Relaxed surfaces of PtLi2Al2 (R-3m)

Miller indices refer to the conventional cell with roughly a = 4.2 Å, c = 13.2 Å. A slab's termination, or an adsorbate's site, needn't be the most stable one. Unless it was free, the lattice is the bulk crystal's, which may come from another functional.

A (0001) slab (4 Al, 4 Li and 2 Pt atoms), relaxed in RPBE:
10
Lattice="4.3174 0 0 -2.1587 3.7389 0 0 0 22.6981" pbc="T T F"
Li 0 0 7.175
Al 2.159 1.246 8.403
Pt 0 2.493 8.917
Al 0 0 9.897
Li 2.159 1.246 11.137
Li 0 2.493 11.561
Al 0 0 12.801
Pt 2.159 1.246 13.781
Al 0 2.493 14.295
Li 0 0 15.523

A (0001) slab with O added as an adsorbate (12 Al, 12 Li, 1 O and 6 Pt atoms), relaxed in RPBE with the first 18 atoms held:
31
Lattice="0 7.4779 0 -6.476 3.7389 0 0 0 22.6981" pbc="T T F"
Li 0 0 5.925
Li -2.159 3.739 5.925
Li -4.317 7.478 5.925
Al -2.159 1.246 7.153
Al -4.317 4.985 7.153
Al 0 4.985 7.153
Pt -4.317 2.493 7.667
Pt 0 2.493 7.667
Pt -2.159 6.232 7.667
Al 0 0 8.647
Al -2.159 3.739 8.647
Al -4.317 7.478 8.647
Li -2.159 1.246 9.887
Li -4.317 4.985 9.887
Li 0 4.985 9.887
Li -4.317 2.493 10.311
Li 0 2.493 10.311
Li -2.159 6.232 10.311
Al 0 0.005 11.653
Al -2.154 3.736 11.653
Al -4.322 7.475 11.653
Pt -4.302 4.976 12.407
Pt 0 5.003 12.407
Pt -2.174 8.715 12.407
Al 0 2.493 13.008
Al -4.317 2.493 13.089
Al -2.159 6.232 13.089
Li 0 0.601 14.668
Li -1.638 3.439 14.668
Li -4.838 7.177 14.668
O 0 2.493 14.816

A (0001) slab with O added as an adsorbate (12 Al, 12 Li, 1 O and 6 Pt atoms), relaxed in RPBE with the first 18 atoms held:
31
Lattice="0 7.4779 0 -6.476 3.7389 0 0 0 22.6981" pbc="T T F"
Li 0 0 5.925
Li -2.159 3.739 5.925
Li -4.317 7.478 5.925
Al -2.159 1.246 7.153
Al -4.317 4.985 7.153
Al 0 4.985 7.153
Pt -4.317 2.493 7.667
Pt 0 2.493 7.667
Pt -2.159 6.232 7.667
Al 0 0 8.647
Al -2.159 3.739 8.647
Al -4.317 7.478 8.647
Li -2.159 1.246 9.887
Li -4.317 4.985 9.887
Li 0 4.985 9.887
Li -4.317 2.493 10.311
Li 0 2.493 10.311
Li -2.159 6.232 10.311
Al -2.159 3.755 11.702
Al -4.3 7.463 11.702
Al -0.019 7.465 11.703
Pt -2.159 1.266 12.382
Pt -4.34 4.968 12.382
Pt -6.456 8.708 12.383
Al -0.001 2.488 13.124
Al -2.162 6.227 13.109
Al -4.318 9.966 13.11
Li -3.799 5.333 14.914
Li -0.583 5.264 14.918
O -2.172 6.228 14.938
Li -2.128 8.084 14.916

A (0001) slab (12 Al, 12 Li and 6 Pt atoms), relaxed in RPBE with the first 18 atoms held:
30
Lattice="0 7.4779 0 -6.476 3.7389 0 0 0 22.6981" pbc="T T F"
Li 0 0 5.925
Li -2.159 3.739 5.925
Li -4.317 7.478 5.925
Al -2.159 1.246 7.153
Al -4.317 4.985 7.153
Al 0 4.985 7.153
Pt -4.317 2.493 7.667
Pt 0 2.493 7.667
Pt -2.159 6.232 7.667
Al 0 0 8.647
Al -2.159 3.739 8.647
Al -4.317 7.478 8.647
Li -2.159 1.246 9.887
Li -4.317 4.985 9.887
Li 0 4.985 9.887
Li -4.317 2.493 10.311
Li 0 2.493 10.311
Li -2.159 6.232 10.311
Al 0 0.001 11.531
Al -2.158 3.739 11.531
Al -4.318 7.478 11.531
Pt -2.158 1.247 12.529
Pt -4.318 4.986 12.529
Pt 0 4.985 12.529
Al -4.317 2.493 13.039
Al 0 2.493 13.042
Al -2.159 6.232 13.039
Li 0 0.011 14.272
Li -2.149 3.734 14.272
Li -4.327 7.473 14.272
